Relaxed structures: Pm-3m TmTl(110) on R-3m GeSb2Te4(0001)

4 cells of TmTl(110) on 5 of GeSb2Te4(0001), with [001] along [10-10]; the film is strained by +1.6% and −0.5% in the plane and −0.1% along its normal. The learned potential PET-MAD placed the film on the substrate, for up to three pairs of terminations. DFT then relaxed up to 6 Å on each side of the interface, with the rest of the substrate held and the rest of the film rigid, and the same atoms of each slab alone.

The interface (10 Ge, 20 Sb, 40 Te, 20 Tl and 20 Tm atoms), relaxed in r2SCAN+rVV10:
110
Lattice="0 7.3783 0 -10.6496 -3.6891 0 0 0 51.84" pbc="T T F"
Te -10.648 -1.229 6.819
Te -6.388 -1.229 6.819
Te -8.518 2.46 6.819
Te -4.258 2.46 6.819
Te -2.128 6.149 6.819
Sb -8.514 -2.457 8.519
Sb -10.644 1.232 8.519
Sb -6.384 1.232 8.519
Sb -2.124 1.232 8.519
Sb -4.254 4.921 8.519
Te -10.648 -3.687 10.529
Te -8.518 0.002 10.529
Te -4.259 0.002 10.529
Te -6.389 3.692 10.529
Te -2.129 3.692 10.529
Ge -6.39 -1.23 12.185
Ge -8.52 2.459 12.185
Ge -4.26 2.459 12.185
Ge 0 2.459 12.185
Ge -2.13 6.149 12.185
Te -8.52 -2.459 13.874
Te -6.39 1.23 13.874
Te -2.13 1.23 13.874
Te -4.26 4.919 13.874
Te 0 4.919 13.874
Sb -8.52 0 15.883
Sb -4.26 0 15.883
Sb 0 0 15.883
Sb -6.39 3.689 15.883
Sb -2.13 3.689 15.883
Te -6.39 -1.23 17.583
Te -8.52 2.459 17.583
Te -4.26 2.459 17.583
Te 0 2.459 17.583
Te -2.13 6.149 17.583
Te -8.52 -2.459 20.538
Te -6.39 1.23 20.538
Te -2.13 1.23 20.538
Te -4.26 4.919 20.538
Te 0 4.919 20.538
Sb -8.52 0 22.238
Sb -4.26 0 22.238
Sb 0 0 22.238
Sb -6.39 3.689 22.238
Sb -2.13 3.689 22.238
Te -6.39 -1.23 24.247
Te -8.52 2.459 24.247
Te -4.26 2.459 24.247
Te 0 2.459 24.247
Te -2.13 6.149 24.247
Ge -8.52 -2.459 25.935
Ge -6.39 1.23 25.935
Ge -2.13 1.23 25.935
Ge -4.26 4.919 25.935
Ge 0 4.919 25.935
Te -10.64 -3.604 27.585
Te -4.259 0.055 27.622
Te -6.401 3.722 27.637
Te -8.551 0.121 27.659
Te -2.139 3.686 27.661
Sb -4.253 2.359 29.548
Sb -2.069 5.963 29.517
Sb -10.445 -1.497 29.648
Sb -6.408 -1.425 29.603
Sb -8.557 2.316 29.64
Te -2.007 1.246 31.355
Te -4.19 5.037 31.368
Te -6.405 1.193 31.45
Te -0.154 4.702 31.64
Te -7.983 -2.716 31.878
Tm -1.88 6.343 33.45
Tm -6.33 -1.023 33.664
Tm -1.218 2.641 33.923
Tm -6.83 2.718 34.037
Tl -9.782 -3.314 34.286
Tl -9.125 0.564 34.284
Tl -4.068 0.974 34.338
Tl -3.953 4.196 34.424
Tl -6.629 0.677 36.729
Tl -1.31 0.68 36.742
Tl -1.296 4.409 36.73
Tm -9.271 -1.244 36.792
Tm -3.96 -1.148 36.807
Tl -6.627 4.429 36.754
Tm -9.304 2.476 36.873
Tm -3.964 2.524 37.014
Tl -9.285 -2.986 39.46
Tm -6.622 -1.142 39.46
Tl -9.285 0.703 39.46
Tl -3.96 0.703 39.46
Tm -6.622 2.547 39.46
Tm -1.297 2.547 39.46
Tl -3.96 4.392 39.46
Tm -1.297 6.237 39.46
Tm -9.285 -1.142 42.134
Tm -3.96 -1.142 42.134
Tl -6.619 0.703 42.146
Tl -1.294 0.703 42.146
Tm -9.285 2.547 42.134
Tm -3.96 2.547 42.134
Tl -6.619 4.392 42.146
Tl -1.294 4.392 42.146
Tm -6.629 -1.155 44.84
Tm -6.629 2.534 44.84
Tm -1.304 2.534 44.84
Tm -1.304 6.223 44.84
Tl -9.293 -2.999 44.956
Tl -9.293 0.69 44.956
Tl -3.969 0.69 44.956
Tl -3.969 4.379 44.956

The strained slab of Pm-3m TmTl(110) alone (20 Tl and 20 Tm atoms), relaxed in r2SCAN+rVV10:
40
Lattice="0 7.3783 0 -10.6496 -3.6891 0 0 0 24" pbc="T T F"
Tl -9.402 -2.846 6.502
Tl -9.403 0.849 6.502
Tl -4.078 0.858 6.503
Tl -4.077 4.523 6.501
Tm -6.71 -0.998 6.699
Tm -6.717 2.691 6.704
Tm -1.382 2.691 6.701
Tm -1.395 6.38 6.702
Tl -6.557 0.86 9.339
Tl -1.232 0.861 9.339
Tl -1.233 4.55 9.339
Tl -6.557 4.55 9.339
Tm -9.221 -0.976 9.352
Tm -3.898 -0.976 9.352
Tm -9.224 2.713 9.352
Tm -3.898 2.714 9.352
Tl -9.073 -2.823 11.977
Tm -6.411 -0.979 11.977
Tl -9.073 0.866 11.977
Tl -3.748 0.866 11.977
Tm -6.411 2.711 11.977
Tm -1.086 2.71 11.977
Tl -3.748 4.555 11.977
Tm -1.086 6.4 11.977
Tm -9.073 -0.979 14.651
Tm -3.749 -0.979 14.651
Tl -6.407 0.866 14.663
Tl -1.082 0.866 14.663
Tm -9.073 2.711 14.651
Tm -3.749 2.711 14.651
Tl -6.407 4.555 14.663
Tl -1.082 4.555 14.663
Tm -6.417 -0.992 17.356
Tm -6.417 2.697 17.356
Tm -1.093 2.697 17.356
Tm -1.093 6.386 17.356
Tl -9.082 -2.836 17.473
Tl -9.082 0.853 17.473
Tl -3.757 0.853 17.473
Tl -3.757 4.542 17.473
